Relaxed surfaces of Pd2Ge (P-62m)

Miller indices refer to the conventional cell with roughly a = 6.7 Å, c = 3.5 Å. A slab's termination, or an adsorbate's site, needn't be the most stable one. Unless it was free, the lattice is the bulk crystal's, which may come from another functional.

A (11-21) slab (9 Ge and 18 Pd atoms), relaxed in RPBE with the first 14 atoms held:
27
Lattice="7.6756 0 0 -1.3795 7.5506 0 0 0 20.4193" pbc="T T F"
Ge 6.162 7.39 5.885
Pd 4.594 5.509 6.045
Pd 2.272 0.379 6.449
Pd -0.035 2.303 6.449
Pd 2.786 3.342 6.539
Ge 5.39 3.299 6.923
Ge 2.276 5.895 6.923
Pd 5.207 0.562 7.008
Pd -0.383 5.224 7.008
Ge 1.639 1.965 8.346
Pd 0.011 0.013 8.434
Pd 4.076 2.422 8.916
Pd 1.65 4.444 8.916
Pd 4.462 5.352 8.874
Pd 6.926 2.771 9.163
Pd 1.482 7.311 9.163
Ge 5.431 0.299 9.591
Ge -0.682 5.397 9.591
Pd 1.424 1.708 10.889
Ge 3.029 3.633 11.138
Pd 5.445 4.122 11.239
Pd 3.076 6.097 11.239
Pd 5.893 7.068 11.363
Pd 4.294 1.413 11.604
Pd 0.618 4.478 11.604
Ge 6.767 2.082 11.741
Ge 0.832 7.031 11.741

A (11-21) slab with NH3 added as an adsorbate (9 Ge, 3 H, 1 N and 18 Pd atoms), relaxed in RPBE with the first 13 atoms held:
31
Lattice="7.6756 0 0 -1.3795 7.5506 0 0 0 20.4193" pbc="T T F"
Ge 6.884 2.205 6.08
Ge 0.932 7.168 6.08
Pd 4.414 1.568 6.286
Pd 0.749 4.623 6.286
Pd 5.579 4.28 6.642
Pd 3.207 6.257 6.642
Pd 6.004 7.201 6.553
Ge 3.16 3.79 6.847
Pd 1.542 1.849 6.982
Ge 5.477 0.431 8.346
Ge -0.56 5.465 8.346
Pd 6.945 2.737 8.61
Pd 1.444 7.324 8.61
Pd 4.036 2.483 8.971
Pd 1.716 4.413 8.97
Pd 4.467 5.367 9.081
Pd 0.028 0.032 9.432
Ge 1.634 1.958 9.601
Pd 5.203 0.564 10.881
Ge 5.409 3.328 10.909
Pd -0.378 5.213 10.878
Ge 2.311 5.917 10.902
Pd 2.266 0.336 11.457
Pd -0.073 2.281 11.462
Pd 2.77 3.314 11.458
Pd 4.601 5.51 11.872
Ge 6.16 7.377 12.017
N 2.72 3.244 13.714
H 2.052 2.515 13.97
H 3.629 3.003 14.11
H 2.409 4.126 14.124

A (11-21) slab with NH3 added as an adsorbate (9 Ge, 3 H, 1 N and 18 Pd atoms), relaxed in RPBE with the first 14 atoms held:
31
Lattice="7.6756 0 0 -1.3795 7.5506 0 0 0 20.4193" pbc="T T F"
Ge 6.162 7.39 5.885
Pd 4.594 5.509 6.045
Pd 2.272 0.379 6.449
Pd -0.035 2.303 6.449
Pd 2.786 3.342 6.539
Ge 5.39 3.299 6.923
Ge 2.276 5.895 6.923
Pd 5.207 0.562 7.008
Pd -0.383 5.224 7.008
Ge 1.639 1.965 8.346
Pd 0.011 0.013 8.434
Pd 4.076 2.422 8.916
Pd 1.65 4.444 8.916
Pd 4.462 5.352 8.874
Pd 6.909 2.781 9.164
Pd 1.506 7.326 9.166
Ge 5.459 0.338 9.576
Ge -0.66 5.393 9.588
Pd 1.408 1.841 10.875
Ge 3.07 3.771 11.026
Pd 5.504 4.148 11.277
Pd 3.22 6.231 11.278
Pd 6.075 7.052 11.382
Pd 4.216 1.528 11.63
Ge 6.706 1.994 11.68
Pd 0.67 4.713 11.666
Ge 0.963 7.234 11.745
N 0.847 4.319 14.004
H 1.238 3.392 14.181
H -0.073 4.364 14.445
H 1.45 5.007 14.458
